Relaxed surfaces of MnFe3Al4 (P4/mmm)

Miller indices refer to the conventional cell with roughly a = 2.6 Å, c = 14.9 Å. A slab's termination, or an adsorbate's site, needn't be the most stable one. Unless it was free, the lattice is the bulk crystal's, which may come from another functional.

A (104) slab (24 Al, 18 Fe and 6 Mn atoms, net moment 6.4 μB), relaxed in r2SCAN:
48
Lattice="2.6498 0 0 0 18.2538 0 0 0 25.0921" pbc="T T F"
Al 1.325 9.614 6.905
Mn 0 12.13 6.904
Al 1.325 14.547 6.937
Al 1.325 0.711 7.035
Al 1.325 5.169 7.039
Fe 0 7.382 7.305
Fe 0 16.717 7.309
Fe 0 2.915 7.377
Mn 0 10.565 9.176
Al 1.325 12.91 9.163
Al 1.325 8.266 9.286
Fe 0 15.16 9.284
Al 1.325 17.464 9.333
Fe 0 1.449 9.391
Al 1.325 3.742 9.395
Fe 0 5.967 9.366
Mn 0 9.029 11.434
Al 1.325 11.33 11.364
Fe 0 13.597 11.391
Al 1.325 15.873 11.429
Al 1.325 2.186 11.536
Al 1.325 6.711 11.496
Fe 0 18.153 11.51
Fe 0 4.44 11.567
Fe 0 12.066 13.525
Al 1.325 9.795 13.596
Al 1.325 14.32 13.556
Fe 0 16.607 13.582
Al 1.325 0.633 13.663
Fe 0 2.909 13.701
Al 1.325 5.176 13.728
Mn 0 7.477 13.658
Fe 0 10.539 15.726
Al 1.325 12.764 15.697
Fe 0 15.057 15.702
Fe 0 1.346 15.808
Al 1.325 8.24 15.807
Al 1.325 17.296 15.759
Al 1.325 3.596 15.929
Mn 0 5.941 15.917
Fe 0 13.591 17.715
Fe 0 9.124 17.787
Fe 0 18.042 17.783
Al 1.325 11.336 18.053
Al 1.325 15.795 18.057
Al 1.325 1.959 18.155
Mn 0 4.376 18.188
Al 1.325 6.892 18.187

A (001) slab (4 Al, 3 Fe and 1 Mn atoms, net moment 1.3 μB), relaxed in r2SCAN with the first 4 atoms held:
8
Lattice="2.6498 0 0 0 2.6498 0 0 0 27.2618" pbc="T T F"
Al 1.325 1.325 10.837
Fe 0 0 12.691
Al 1.325 1.325 14.545
Fe 0 0 16.386
Al 1.325 1.325 7.163
Fe 0 0 8.993
Al 1.325 1.325 18.229
Mn 0 0 20.173

A (110) slab (24 Al, 18 Fe and 6 Mn atoms, net moment 5.5 μB), relaxed in r2SCAN:
48
Lattice="3.7474 0 0 0 14.8614 0 0 0 23.6484" pbc="T T F"
Mn 0.007 14.856 6.83
Al 1.88 2.077 6.897
Al 1.88 12.773 6.897
Al 1.88 5.642 7.046
Al 1.88 9.208 7.046
Fe 0.006 3.848 7.257
Fe 0.006 11.001 7.257
Fe 0.006 7.425 7.351
Mn 1.88 14.856 8.811
Al 0.006 1.869 8.884
Al 0.006 12.981 8.884
Fe 1.88 3.722 9.026
Al 0.006 5.576 9.049
Al 0.006 9.274 9.049
Fe 1.88 11.128 9.026
Fe 1.88 7.425 9.129
Al 1.88 1.827 10.83
Al 1.88 13.023 10.83
Mn 0.006 14.856 10.813
Fe 0.006 3.665 10.861
Al 1.88 5.521 10.888
Fe 0.006 7.425 10.907
Al 1.88 9.329 10.888
Fe 0.006 11.185 10.861
Fe 1.88 3.665 12.734
Al 0.006 5.521 12.706
Fe 1.88 7.425 12.687
Al 0.006 9.328 12.706
Fe 1.88 11.185 12.734
Al 0.006 1.827 12.765
Al 0.006 13.023 12.765
Mn 1.88 14.856 12.782
Al 1.88 5.577 14.546
Fe 0.007 7.425 14.465
Al 1.88 9.273 14.546
Fe 0.007 3.723 14.569
Fe 0.007 11.127 14.569
Al 1.88 1.869 14.711
Al 1.88 12.98 14.711
Mn 0.006 14.856 14.785
Fe 1.88 7.425 16.244
Fe 1.88 3.85 16.338
Fe 1.88 11 16.338
Al 0.007 5.642 16.549
Al 0.007 9.208 16.549
Al 0.007 2.079 16.698
Al 0.007 12.771 16.698
Mn 1.88 14.856 16.766
